Relaxed structures from a DFT study of HCl adsorbed on Rh(111)

They can include metastable forms and reference structures, such as a clean host or a free molecule. Learned potentials proposed many of the starting structures, and made any amorphous part.

A slab (ClHRh64), relaxed in rev-vdW-DF2 with the first 32 atoms held:
66
Lattice="10.7803 0 0 -5.3901 9.336 0 0 0 25" pbc="T T F"
Rh 0 1.556 6
Rh 2.695 1.556 6
Rh 5.39 1.556 6
Rh 8.085 1.556 6
Rh -1.347 3.89 6
Rh 1.347 3.89 6
Rh 4.043 3.89 6
Rh 6.738 3.89 6
Rh -2.695 6.224 6
Rh 0 6.224 6
Rh 2.695 6.224 6
Rh 5.39 6.224 6
Rh -4.043 8.558 6
Rh -1.348 8.558 6
Rh 1.348 8.558 6
Rh 4.043 8.558 6
Rh 1.347 0.778 8.2
Rh 4.043 0.778 8.2
Rh 6.738 0.778 8.2
Rh 9.433 0.778 8.2
Rh 0 3.112 8.2
Rh 2.695 3.112 8.2
Rh 5.39 3.112 8.2
Rh 8.085 3.112 8.2
Rh -1.347 5.446 8.2
Rh 1.347 5.446 8.2
Rh 4.043 5.446 8.2
Rh 6.738 5.446 8.2
Rh -2.695 7.78 8.2
Rh 0 7.78 8.2
Rh 2.695 7.78 8.2
Rh 5.39 7.78 8.2
Rh 2.691 0.001 10.363
Rh 5.384 0.001 10.364
Rh 8.078 0.002 10.364
Rh 10.775 0.003 10.365
Rh 1.341 2.339 10.364
Rh 4.037 2.338 10.365
Rh 6.731 2.338 10.366
Rh 9.428 2.338 10.363
Rh -0.006 4.679 10.381
Rh 2.687 4.672 10.364
Rh 5.384 4.671 10.365
Rh 8.081 4.672 10.363
Rh -1.349 7.003 10.379
Rh 1.336 7.002 10.381
Rh 4.035 7.005 10.365
Rh 6.732 7.006 10.361
Rh -0.008 1.559 12.532
Rh 2.686 1.56 12.53
Rh 5.383 1.562 12.532
Rh 8.077 1.56 12.531
Rh -1.365 3.882 12.524
Rh 1.349 3.88 12.527
Rh 4.037 3.893 12.533
Rh 6.728 3.894 12.534
Rh -2.723 6.226 12.527
Rh 2.704 6.228 12.528
Rh 5.383 6.229 12.53
Rh -4.053 8.562 12.532
Rh -1.363 8.578 12.527
Rh 1.346 8.574 12.525
Rh 4.036 8.563 12.532
Rh -0.003 6.226 12.603
H -1.426 6.014 15.11
Cl -0.135 6.228 15.153

A slab (ClHRh64), relaxed in rev-vdW-DF2 with the first 32 atoms held:
66
Lattice="10.7803 0 0 -5.3901 9.336 0 0 0 25" pbc="T T F"
Rh 0 1.556 6
Rh 2.695 1.556 6
Rh 5.39 1.556 6
Rh 8.085 1.556 6
Rh -1.347 3.89 6
Rh 1.347 3.89 6
Rh 4.043 3.89 6
Rh 6.738 3.89 6
Rh -2.695 6.224 6
Rh 0 6.224 6
Rh 2.695 6.224 6
Rh 5.39 6.224 6
Rh -4.043 8.558 6
Rh -1.348 8.558 6
Rh 1.348 8.558 6
Rh 4.043 8.558 6
Rh 1.347 0.778 8.2
Rh 4.043 0.778 8.2
Rh 6.738 0.778 8.2
Rh 9.433 0.778 8.2
Rh 0 3.112 8.2
Rh 2.695 3.112 8.2
Rh 5.39 3.112 8.2
Rh 8.085 3.112 8.2
Rh -1.347 5.446 8.2
Rh 1.347 5.446 8.2
Rh 4.043 5.446 8.2
Rh 6.738 5.446 8.2
Rh -2.695 7.78 8.2
Rh 0 7.78 8.2
Rh 2.695 7.78 8.2
Rh 5.39 7.78 8.2
Rh 2.688 0.002 10.364
Rh 5.385 0.003 10.365
Rh 8.08 0.002 10.363
Rh 10.775 0.001 10.363
Rh 1.341 2.338 10.366
Rh 4.038 2.339 10.363
Rh 6.731 2.339 10.364
Rh 9.427 2.338 10.365
Rh -0.006 4.671 10.365
Rh 2.692 4.672 10.363
Rh 5.385 4.679 10.382
Rh 8.077 4.672 10.364
Rh -1.355 7.005 10.364
Rh 1.343 7.005 10.362
Rh 4.04 7.003 10.378
Rh 6.725 7.001 10.382
Rh -0.008 1.562 12.532
Rh 2.687 1.561 12.531
Rh 5.382 1.559 12.532
Rh 8.077 1.559 12.53
Rh -1.353 3.893 12.533
Rh 1.339 3.894 12.532
Rh 4.027 3.883 12.525
Rh 6.741 3.88 12.527
Rh -2.685 6.227 12.527
Rh -0.007 6.23 12.53
Rh 2.668 6.228 12.526
Rh -4.045 8.575 12.525
Rh -1.355 8.564 12.532
Rh 1.337 8.564 12.533
Rh 4.026 8.579 12.526
Rh 5.388 6.225 12.605
Cl 5.295 6.277 15.155
H 4.14 6.89 15.17

A slab (ClHRh64), relaxed in rev-vdW-DF2 with the first 32 atoms held:
66
Lattice="10.7803 0 0 -5.3901 9.336 0 0 0 25" pbc="T T F"
Rh 0 1.556 6
Rh 2.695 1.556 6
Rh 5.39 1.556 6
Rh 8.085 1.556 6
Rh -1.347 3.89 6
Rh 1.347 3.89 6
Rh 4.043 3.89 6
Rh 6.738 3.89 6
Rh -2.695 6.224 6
Rh 0 6.224 6
Rh 2.695 6.224 6
Rh 5.39 6.224 6
Rh -4.043 8.558 6
Rh -1.348 8.558 6
Rh 1.348 8.558 6
Rh 4.043 8.558 6
Rh 1.347 0.778 8.2
Rh 4.043 0.778 8.2
Rh 6.738 0.778 8.2
Rh 9.433 0.778 8.2
Rh 0 3.112 8.2
Rh 2.695 3.112 8.2
Rh 5.39 3.112 8.2
Rh 8.085 3.112 8.2
Rh -1.347 5.446 8.2
Rh 1.347 5.446 8.2
Rh 4.043 5.446 8.2
Rh 6.738 5.446 8.2
Rh -2.695 7.78 8.2
Rh 0 7.78 8.2
Rh 2.695 7.78 8.2
Rh 5.39 7.78 8.2
Rh 2.69 0.003 10.365
Rh 5.386 0.001 10.364
Rh 8.08 0.001 10.364
Rh 10.774 0.002 10.363
Rh 1.343 2.339 10.364
Rh 4.036 2.339 10.364
Rh 6.732 2.338 10.365
Rh 9.426 2.338 10.366
Rh -0.004 4.672 10.364
Rh 2.69 4.679 10.382
Rh 5.382 4.672 10.363
Rh 8.079 4.671 10.365
Rh -1.351 7.005 10.364
Rh 1.347 7.002 10.381
Rh 4.032 7.002 10.38
Rh 6.732 7.006 10.362
Rh -0.008 1.56 12.531
Rh 2.687 1.559 12.532
Rh 5.381 1.56 12.53
Rh 8.077 1.562 12.532
Rh -1.357 3.893 12.532
Rh 1.331 3.883 12.525
Rh 4.045 3.88 12.526
Rh 6.731 3.894 12.534
Rh -2.704 6.229 12.53
Rh -0.026 6.227 12.529
Rh 5.401 6.226 12.526
Rh -4.05 8.562 12.533
Rh -1.358 8.564 12.532
Rh 1.332 8.578 12.527
Rh 4.04 8.575 12.525
Rh 2.686 6.226 12.604
H 4.05 6.099 15.19
Cl 2.751 6.237 15.156

A slab (ClHRh64), relaxed in rev-vdW-DF2 with the first 32 atoms held:
66
Lattice="10.7803 0 0 -5.3901 9.336 0 0 0 25" pbc="T T F"
Rh 0 1.556 6
Rh 2.695 1.556 6
Rh 5.39 1.556 6
Rh 8.085 1.556 6
Rh -1.347 3.89 6
Rh 1.347 3.89 6
Rh 4.043 3.89 6
Rh 6.738 3.89 6
Rh -2.695 6.224 6
Rh 0 6.224 6
Rh 2.695 6.224 6
Rh 5.39 6.224 6
Rh -4.043 8.558 6
Rh -1.348 8.558 6
Rh 1.348 8.558 6
Rh 4.043 8.558 6
Rh 1.347 0.778 8.2
Rh 4.043 0.778 8.2
Rh 6.738 0.778 8.2
Rh 9.433 0.778 8.2
Rh 0 3.112 8.2
Rh 2.695 3.112 8.2
Rh 5.39 3.112 8.2
Rh 8.085 3.112 8.2
Rh -1.347 5.446 8.2
Rh 1.347 5.446 8.2
Rh 4.043 5.446 8.2
Rh 6.738 5.446 8.2
Rh -2.695 7.78 8.2
Rh 0 7.78 8.2
Rh 2.695 7.78 8.2
Rh 5.39 7.78 8.2
Rh 2.69 0.001 10.364
Rh 5.384 0.002 10.363
Rh 8.08 0.003 10.365
Rh 10.776 0.001 10.364
Rh 1.342 2.338 10.365
Rh 4.036 2.338 10.366
Rh 6.733 2.339 10.364
Rh 9.426 2.339 10.364
Rh -2.7 4.679 10.382
Rh -0.008 4.672 10.363
Rh 2.689 4.671 10.365
Rh 5.386 4.672 10.364
Rh -4.043 7.002 10.381
Rh -1.358 7.002 10.38
Rh 1.342 7.006 10.362
Rh 4.039 7.005 10.364
Rh -0.009 1.56 12.53
Rh 2.687 1.562 12.532
Rh 5.382 1.56 12.531
Rh 8.077 1.559 12.532
Rh -1.345 3.88 12.526
Rh 1.341 3.894 12.534
Rh 4.033 3.893 12.532
Rh 6.721 3.883 12.525
Rh 0.011 6.226 12.526
Rh 2.686 6.229 12.53
Rh 5.364 6.227 12.529
Rh -4.059 8.578 12.527
Rh -1.35 8.575 12.525
Rh 1.34 8.562 12.533
Rh 4.032 8.564 12.532
Rh -2.704 6.226 12.604
H -1.34 6.103 15.187
Cl -2.64 6.235 15.155
